Relaxed surfaces of ScTaC2 (R-3m)

Miller indices refer to the conventional cell with roughly a = 3.2 Å, c = 15.7 Å. A slab's termination, or an adsorbate's site, needn't be the most stable one. Unless it was free, the lattice is the bulk crystal's, which may come from another functional.

A (10-14) slab with C added as an adsorbate (17 C, 8 Sc and 8 Ta atoms), relaxed in RPBE with the first 16 atoms held:
33
Lattice="6.4323 0 0 0 6.501 0 0 0 21.854" pbc="T T F"
Sc 1.608 1.726 6.244
Sc 4.824 1.726 6.244
C 0 3.454 6.184
C 3.216 3.454 6.184
C 0 0.016 6.284
C 3.216 0.016 6.284
Ta 1.608 4.955 6.406
Ta 4.824 4.955 6.406
Ta 0 0.105 8.535
Ta 3.216 0.105 8.535
C 1.608 5.003 8.484
C 4.824 5.003 8.484
C 1.608 1.626 8.58
C 4.824 1.626 8.58
Sc 0 3.3 8.564
Sc 3.216 3.3 8.564
Sc 1.609 4.934 10.735
C 0.002 0.094 10.805
C 3.212 0.09 10.812
Ta 1.6 1.618 10.823
Ta 4.826 1.618 10.763
Sc 4.828 4.938 10.794
C 0 3.234 10.9
C 3.215 3.226 10.862
Ta 3.295 3.198 12.915
Ta 6.346 3.235 12.971
Sc 3.232 0.063 13.146
C 1.613 1.74 13.062
C 4.832 1.732 13.128
C 4.807 4.757 13.128
Sc 6.348 0.114 13.157
C 1.791 4.616 13.653
C 1.113 5.314 14.491

A (10-14) slab with C added as an adsorbate (17 C, 8 Sc and 8 Ta atoms), relaxed in RPBE with the first 16 atoms held:
33
Lattice="6.4323 0 0 0 6.501 0 0 0 21.854" pbc="T T F"
Sc 1.608 1.726 6.244
Sc 4.824 1.726 6.244
C 0 3.454 6.184
C 3.216 3.454 6.184
C 0 0.016 6.284
C 3.216 0.016 6.284
Ta 1.608 4.955 6.406
Ta 4.824 4.955 6.406
Ta 0 0.105 8.535
Ta 3.216 0.105 8.535
C 1.608 5.003 8.484
C 4.824 5.003 8.484
C 1.608 1.626 8.58
C 4.824 1.626 8.58
Sc 0 3.3 8.564
Sc 3.216 3.3 8.564
Ta 4.824 1.634 10.71
C 3.241 0.112 10.836
C 6.408 0.112 10.836
Ta 1.608 1.6 10.761
Sc 4.824 4.941 10.776
Sc 1.608 4.967 10.764
C 3.229 3.229 10.869
C 6.42 3.229 10.869
Ta 0.195 3.272 12.916
Ta 3.021 3.272 12.916
C 1.608 1.694 13.107
Sc 0.044 0.034 13.188
Sc 3.172 0.034 13.188
C 1.608 4.84 13.167
C 4.824 4.641 13.645
C 4.824 1.924 13.67
C 4.824 3.291 14.026

A (10-14) slab with C added as an adsorbate (17 C, 8 Sc and 8 Ta atoms), relaxed in RPBE with the first 16 atoms held:
33
Lattice="6.4323 0 0 0 6.501 0 0 0 21.854" pbc="T T F"
Sc 1.608 1.726 6.244
Sc 4.824 1.726 6.244
C 0 3.454 6.184
C 3.216 3.454 6.184
C 0 0.016 6.284
C 3.216 0.016 6.284
Ta 1.608 4.955 6.406
Ta 4.824 4.955 6.406
Ta 0 0.105 8.535
Ta 3.216 0.105 8.535
C 1.608 5.003 8.484
C 4.824 5.003 8.484
C 1.608 1.626 8.58
C 4.824 1.626 8.58
Sc 0 3.3 8.564
Sc 3.216 3.3 8.564
C 0.006 0.097 10.806
C 3.211 0.097 10.806
Ta 1.608 1.615 10.819
Ta 4.824 1.614 10.763
Sc 1.608 4.934 10.772
Sc 4.824 4.94 10.789
C 3.221 3.229 10.875
C 6.427 3.229 10.875
Ta 3.302 3.22 12.924
Ta 6.347 3.22 12.924
Sc 3.262 0.088 13.146
Sc 6.386 0.088 13.146
C 4.824 1.739 13.104
C 1.608 1.787 13.073
C 4.824 4.775 13.147
C 1.608 4.768 13.267
C 1.608 5.362 14.413

A (10-14) slab (16 C, 8 Sc and 8 Ta atoms), relaxed in RPBE with the first 16 atoms held:
32
Lattice="6.4323 0 0 0 6.501 0 0 0 21.854" pbc="T T F"
Sc 1.608 1.726 6.244
Sc 4.824 1.726 6.244
C 0 3.454 6.184
C 3.216 3.454 6.184
C 0 0.016 6.284
C 3.216 0.016 6.284
Ta 1.608 4.955 6.406
Ta 4.824 4.955 6.406
Ta 0 0.105 8.535
Ta 3.216 0.105 8.535
C 1.608 5.003 8.484
C 4.824 5.003 8.484
C 1.608 1.626 8.58
C 4.824 1.626 8.58
Sc 0 3.3 8.564
Sc 3.216 3.3 8.564
C 0 0.101 10.775
C 3.216 0.101 10.775
Ta 1.608 1.624 10.816
Ta 4.824 1.624 10.817
Sc 1.608 4.929 10.79
Sc 4.824 4.93 10.79
C 0 3.223 10.871
C 3.217 3.223 10.871
Ta 0 3.271 12.949
Ta 3.216 3.271 12.948
C 1.608 1.715 13.072
C 4.824 1.715 13.072
Sc 0 6.5 13.108
Sc 3.216 6.5 13.108
C 1.608 4.776 13.17
C 4.824 4.776 13.17
